Relaxed structures: MgGeP2O8

A uniaxial stress strained MgGeP2O8 along [001]. Positive strain is tensile. Indices refer to the conventional cell of the ordered crystal (C2/m). The atoms and the rest of the lattice relaxed, so that the only stress is the imposed one.

MgGeP2O8 (C2/m), relaxed in r2SCAN-L (VASP):
{"group": "C2/m", "cell": {"a": 7.675, "b": 5.148, "c": 6.338, "beta": 90.92}, "sites": [["Ge", "2c", 0, 0, 0.5], ["Mg", "2a", 0, 0, 0], ["O", "4i", 0.2368, 0, 0.4622], ["O", "4i", 0.2473, 0.5, 0.9418], ["O", "8j", 0.0299, 0.252, 0.7236], ["P", "4i", 0.1508, 0.5, 0.7365]]}

MgGeP2O8 (C2/m), relaxed in LDA (CP2K):
{"group": "C2/m", "cell": {"a": 7.58, "b": 5.104, "c": 6.327, "beta": 90.58}, "sites": [["Ge", "2c", 0, 0, 0.5], ["Mg", "2a", 0, 0, 0], ["O", "4i", 0.237, 0, 0.4632], ["O", "4i", 0.2417, 0.5, 0.9425], ["O", "8j", 0.027, 0.2503, 0.721], ["P", "4i", 0.1487, 0.5, 0.7351]]}

MgGeP2O8 (C2/m), -2% uniaxial strain along [001], relaxed in r2SCAN (our DFT code):
{"group": "C2/m", "cell": {"a": 7.691, "b": 5.153, "c": 6.235, "beta": 90.85}, "sites": [["Ge", "2c", 0, 0, 0.5], ["Mg", "2a", 0, 0, 0], ["O", "4i", 0.2352, 0, 0.4619], ["O", "4i", 0.246, 0.5, 0.9452], ["O", "8j", 0.03, 0.2531, 0.7229], ["P", "4i", 0.1502, 0.5, 0.7371]]}

MgGeP2O8 (C2/m), -2% uniaxial strain along [001], relaxed in PBEsol (our DFT code):
{"group": "C2/m", "cell": {"a": 7.713, "b": 5.161, "c": 6.27, "beta": 90.87}, "sites": [["Ge", "2c", 0, 0, 0.5], ["Mg", "2a", 0, 0, 0], ["O", "4i", 0.2363, 0, 0.464], ["O", "4i", 0.2465, 0.5, 0.9446], ["O", "8j", 0.0295, 0.2526, 0.7235], ["P", "4i", 0.1507, 0.5, 0.7364]]}

MgGeP2O8 (C2/m), -2% uniaxial strain along [001], relaxed in r2SCAN+D3(BJ) (our DFT code):
{"group": "C2/m", "cell": {"a": 7.651, "b": 5.147, "c": 6.179, "beta": 90.63}, "sites": [["Ge", "2c", 0, 0, 0.5], ["Mg", "2a", 0, 0, 0], ["O", "4i", 0.2364, 0, 0.4629], ["O", "4i", 0.2444, 0.5, 0.9483], ["O", "8j", 0.0281, 0.253, 0.7242], ["P", "4i", 0.1488, 0.5, 0.7386]]}

MgGeP2O8 (C2/m), -2% uniaxial strain along [001], relaxed in r2SCAN-L (VASP):
{"group": "C2/m", "cell": {"a": 7.698, "b": 5.162, "c": 6.212, "beta": 90.71}, "sites": [["Ge", "2c", 0, 0, 0.5], ["Mg", "2a", 0, 0, 0], ["O", "4i", 0.2368, 0, 0.4635], ["O", "4i", 0.2466, 0.5, 0.9475], ["O", "8j", 0.029, 0.253, 0.7257], ["P", "4i", 0.1502, 0.5, 0.7389]]}

MgGeP2O8 (C2/m), -2% uniaxial strain along [001], relaxed in LDA (CP2K):
{"group": "C2/m", "cell": {"a": 7.599, "b": 5.116, "c": 6.201, "beta": 90.39}, "sites": [["Ge", "2c", 0, 0, 0.5], ["Mg", "2a", 0, 0, 0], ["O", "4i", 0.2371, 0, 0.4644], ["O", "4i", 0.2409, 0.5, 0.9484], ["O", "8j", 0.026, 0.2513, 0.7232], ["P", "4i", 0.1481, 0.5, 0.7376]]}

MgGeP2O8 (C2/m), -1% uniaxial strain along [001], relaxed in r2SCAN (our DFT code):
{"group": "C2/m", "cell": {"a": 7.683, "b": 5.147, "c": 6.298, "beta": 90.97}, "sites": [["Ge", "2c", 0, 0, 0.5], ["Mg", "2a", 0, 0, 0], ["O", "4i", 0.2351, 0, 0.4614], ["O", "4i", 0.2466, 0.5, 0.9422], ["O", "8j", 0.0305, 0.2526, 0.7217], ["P", "4i", 0.1506, 0.5, 0.7358]]}

MgGeP2O8 (C2/m), -1% uniaxial strain along [001], relaxed in PBEsol (our DFT code):
{"group": "C2/m", "cell": {"a": 7.705, "b": 5.154, "c": 6.334, "beta": 90.99}, "sites": [["Ge", "2c", 0, 0, 0.5], ["Mg", "2a", 0, 0, 0], ["O", "4i", 0.2362, 0, 0.4634], ["O", "4i", 0.247, 0.5, 0.9416], ["O", "8j", 0.0301, 0.2521, 0.7223], ["P", "4i", 0.151, 0.5, 0.7351]]}

MgGeP2O8 (C2/m), -1% uniaxial strain along [001], relaxed in r2SCAN+D3(BJ) (our DFT code):
{"group": "C2/m", "cell": {"a": 7.641, "b": 5.141, "c": 6.242, "beta": 90.72}, "sites": [["Ge", "2c", 0, 0, 0.5], ["Mg", "2a", 0, 0, 0], ["O", "4i", 0.2364, 0, 0.4622], ["O", "4i", 0.2448, 0.5, 0.9454], ["O", "8j", 0.0286, 0.2525, 0.7231], ["P", "4i", 0.1491, 0.5, 0.7374]]}

MgGeP2O8 (C2/m), -1% uniaxial strain along [001], relaxed in r2SCAN-L (VASP):
{"group": "C2/m", "cell": {"a": 7.686, "b": 5.155, "c": 6.275, "beta": 90.8}, "sites": [["Ge", "2c", 0, 0, 0.5], ["Mg", "2a", 0, 0, 0], ["O", "4i", 0.2368, 0, 0.4628], ["O", "4i", 0.2469, 0.5, 0.9446], ["O", "8j", 0.0294, 0.2525, 0.7247], ["P", "4i", 0.1505, 0.5, 0.7377]]}

MgGeP2O8 (C2/m), -1% uniaxial strain along [001], relaxed in LDA (CP2K):
{"group": "C2/m", "cell": {"a": 7.589, "b": 5.11, "c": 6.264, "beta": 90.47}, "sites": [["Ge", "2c", 0, 0, 0.5], ["Mg", "2a", 0, 0, 0], ["O", "4i", 0.2371, 0, 0.4638], ["O", "4i", 0.2413, 0.5, 0.9454], ["O", "8j", 0.0265, 0.2508, 0.7221], ["P", "4i", 0.1484, 0.5, 0.7363]]}

MgGeP2O8 (C2/m), +1% uniaxial strain along [001], relaxed in r2SCAN (our DFT code):
{"group": "C2/m", "cell": {"a": 7.67, "b": 5.135, "c": 6.425, "beta": 91.25}, "sites": [["Ge", "2c", 0, 0, 0.5], ["Mg", "2a", 0, 0, 0], ["O", "4i", 0.2348, 0, 0.4603], ["O", "4i", 0.2479, 0.5, 0.9362], ["O", "8j", 0.0318, 0.2519, 0.7192], ["P", "4i", 0.1516, 0.5, 0.7331]]}

MgGeP2O8 (C2/m), +1% uniaxial strain along [001], relaxed in PBEsol (our DFT code):
{"group": "C2/m", "cell": {"a": 7.691, "b": 5.142, "c": 6.462, "beta": 91.28}, "sites": [["Ge", "2c", 0, 0, 0.5], ["Mg", "2a", 0, 0, 0], ["O", "4i", 0.2359, 0, 0.4623], ["O", "4i", 0.2483, 0.5, 0.9357], ["O", "8j", 0.0313, 0.2512, 0.7199], ["P", "4i", 0.152, 0.5, 0.7325]]}

MgGeP2O8 (C2/m), +1% uniaxial strain along [001], relaxed in r2SCAN+D3(BJ) (our DFT code):
{"group": "C2/m", "cell": {"a": 7.625, "b": 5.129, "c": 6.368, "beta": 90.95}, "sites": [["Ge", "2c", 0, 0, 0.5], ["Mg", "2a", 0, 0, 0], ["O", "4i", 0.2362, 0, 0.4611], ["O", "4i", 0.2458, 0.5, 0.9395], ["O", "8j", 0.0297, 0.2516, 0.7208], ["P", "4i", 0.1499, 0.5, 0.7348]]}

MgGeP2O8 (C2/m), +1% uniaxial strain along [001], relaxed in r2SCAN-L (VASP):
{"group": "C2/m", "cell": {"a": 7.667, "b": 5.142, "c": 6.402, "beta": 91.05}, "sites": [["Ge", "2c", 0, 0, 0.5], ["Mg", "2a", 0, 0, 0], ["O", "4i", 0.2366, 0, 0.4615], ["O", "4i", 0.2479, 0.5, 0.939], ["O", "8j", 0.0305, 0.2515, 0.7224], ["P", "4i", 0.1512, 0.5, 0.7353]]}

MgGeP2O8 (C2/m), +1% uniaxial strain along [001], relaxed in LDA (CP2K):
{"group": "C2/m", "cell": {"a": 7.572, "b": 5.098, "c": 6.39, "beta": 90.69}, "sites": [["Ge", "2c", 0, 0, 0.5], ["Mg", "2a", 0, 0, 0], ["O", "4i", 0.2369, 0, 0.4627], ["O", "4i", 0.2423, 0.5, 0.9395], ["O", "8j", 0.0276, 0.2499, 0.7198], ["P", "4i", 0.1491, 0.5, 0.7337]]}

MgGeP2O8 (C2/m), +2% uniaxial strain along [001], relaxed in r2SCAN (our DFT code):
{"group": "C2/m", "cell": {"a": 7.666, "b": 5.13, "c": 6.489, "beta": 91.42}, "sites": [["Ge", "2c", 0, 0, 0.5], ["Mg", "2a", 0, 0, 0], ["O", "4i", 0.2346, 0, 0.4598], ["O", "4i", 0.2487, 0.5, 0.9332], ["O", "8j", 0.0325, 0.2515, 0.7178], ["P", "4i", 0.1521, 0.5, 0.7316]]}

MgGeP2O8 (C2/m), +2% uniaxial strain along [001], relaxed in PBEsol (our DFT code):
{"group": "C2/m", "cell": {"a": 7.686, "b": 5.137, "c": 6.526, "beta": 91.45}, "sites": [["Ge", "2c", 0, 0, 0.5], ["Mg", "2a", 0, 0, 0], ["O", "4i", 0.2357, 0, 0.4618], ["O", "4i", 0.2491, 0.5, 0.9327], ["O", "8j", 0.032, 0.2509, 0.7185], ["P", "4i", 0.1525, 0.5, 0.731]]}

MgGeP2O8 (C2/m), +2% uniaxial strain along [001], relaxed in r2SCAN+D3(BJ) (our DFT code):
{"group": "C2/m", "cell": {"a": 7.619, "b": 5.123, "c": 6.431, "beta": 91.09}, "sites": [["Ge", "2c", 0, 0, 0.5], ["Mg", "2a", 0, 0, 0], ["O", "4i", 0.236, 0, 0.4606], ["O", "4i", 0.2465, 0.5, 0.9366], ["O", "8j", 0.0303, 0.2513, 0.7196], ["P", "4i", 0.1503, 0.5, 0.7335]]}

MgGeP2O8 (C2/m), +2% uniaxial strain along [001], relaxed in r2SCAN-L (VASP):
{"group": "C2/m", "cell": {"a": 7.661, "b": 5.137, "c": 6.465, "beta": 91.2}, "sites": [["Ge", "2c", 0, 0, 0.5], ["Mg", "2a", 0, 0, 0], ["O", "4i", 0.2365, 0, 0.461], ["O", "4i", 0.2486, 0.5, 0.9361], ["O", "8j", 0.0312, 0.2511, 0.7212], ["P", "4i", 0.1517, 0.5, 0.734]]}

MgGeP2O8 (C2/m), +2% uniaxial strain along [001], relaxed in LDA (CP2K):
{"group": "C2/m", "cell": {"a": 7.566, "b": 5.092, "c": 6.454, "beta": 90.83}, "sites": [["Ge", "2c", 0, 0, 0.5], ["Mg", "2a", 0, 0, 0], ["O", "4i", 0.2368, 0, 0.4622], ["O", "4i", 0.2429, 0.5, 0.9365], ["O", "8j", 0.0282, 0.2495, 0.7186], ["P", "4i", 0.1496, 0.5, 0.7324]]}

MgGeP2O8 (C2/m), +2% uniaxial strain along [001], other dimensions held, relaxed in r2SCAN (our DFT code):
{"group": "C2/m", "cell": {"a": 7.676, "b": 5.141, "c": 6.489, "beta": 91.12}, "sites": [["Ge", "2c", 0, 0, 0.5], ["Mg", "2a", 0, 0, 0], ["O", "4i", 0.2342, 0, 0.4598], ["O", "4i", 0.2483, 0.5, 0.933], ["O", "8j", 0.0325, 0.2518, 0.7181], ["P", "4i", 0.1519, 0.5, 0.7319]]}

MgGeP2O8 (C2/m), +2% uniaxial strain along [001], other dimensions held, relaxed in PBEsol (our DFT code):
{"group": "C2/m", "cell": {"a": 7.697, "b": 5.148, "c": 6.526, "beta": 91.15}, "sites": [["Ge", "2c", 0, 0, 0.5], ["Mg", "2a", 0, 0, 0], ["O", "4i", 0.2353, 0, 0.4617], ["O", "4i", 0.2488, 0.5, 0.9325], ["O", "8j", 0.0321, 0.2511, 0.7188], ["P", "4i", 0.1523, 0.5, 0.7313]]}

MgGeP2O8 (C2/m), +2% uniaxial strain along [001], other dimensions held, relaxed in r2SCAN+D3(BJ) (our DFT code):
{"group": "C2/m", "cell": {"a": 7.633, "b": 5.135, "c": 6.431, "beta": 90.85}, "sites": [["Ge", "2c", 0, 0, 0.5], ["Mg", "2a", 0, 0, 0], ["O", "4i", 0.2356, 0, 0.4605], ["O", "4i", 0.2463, 0.5, 0.9363], ["O", "8j", 0.0305, 0.2515, 0.7197], ["P", "4i", 0.1503, 0.5, 0.7336]]}

MgGeP2O8 (C2/m), +2% uniaxial strain along [001], other dimensions held, relaxed in r2SCAN-L (VASP):
{"group": "C2/m", "cell": {"a": 7.675, "b": 5.148, "c": 6.465, "beta": 90.94}, "sites": [["Ge", "2c", 0, 0, 0.5], ["Mg", "2a", 0, 0, 0], ["O", "4i", 0.236, 0, 0.4609], ["O", "4i", 0.2484, 0.5, 0.9358], ["O", "8j", 0.0314, 0.2514, 0.7214], ["P", "4i", 0.1517, 0.5, 0.7342]]}

MgGeP2O8 (C2/m), +2% uniaxial strain along [001], other dimensions held, relaxed in LDA (CP2K):
{"group": "C2/m", "cell": {"a": 7.58, "b": 5.104, "c": 6.454, "beta": 90.6}, "sites": [["Ge", "2c", 0, 0, 0.5], ["Mg", "2a", 0, 0, 0], ["O", "4i", 0.2363, 0, 0.4621], ["O", "4i", 0.2427, 0.5, 0.9363], ["O", "8j", 0.0284, 0.2498, 0.7187], ["P", "4i", 0.1495, 0.5, 0.7325]]}
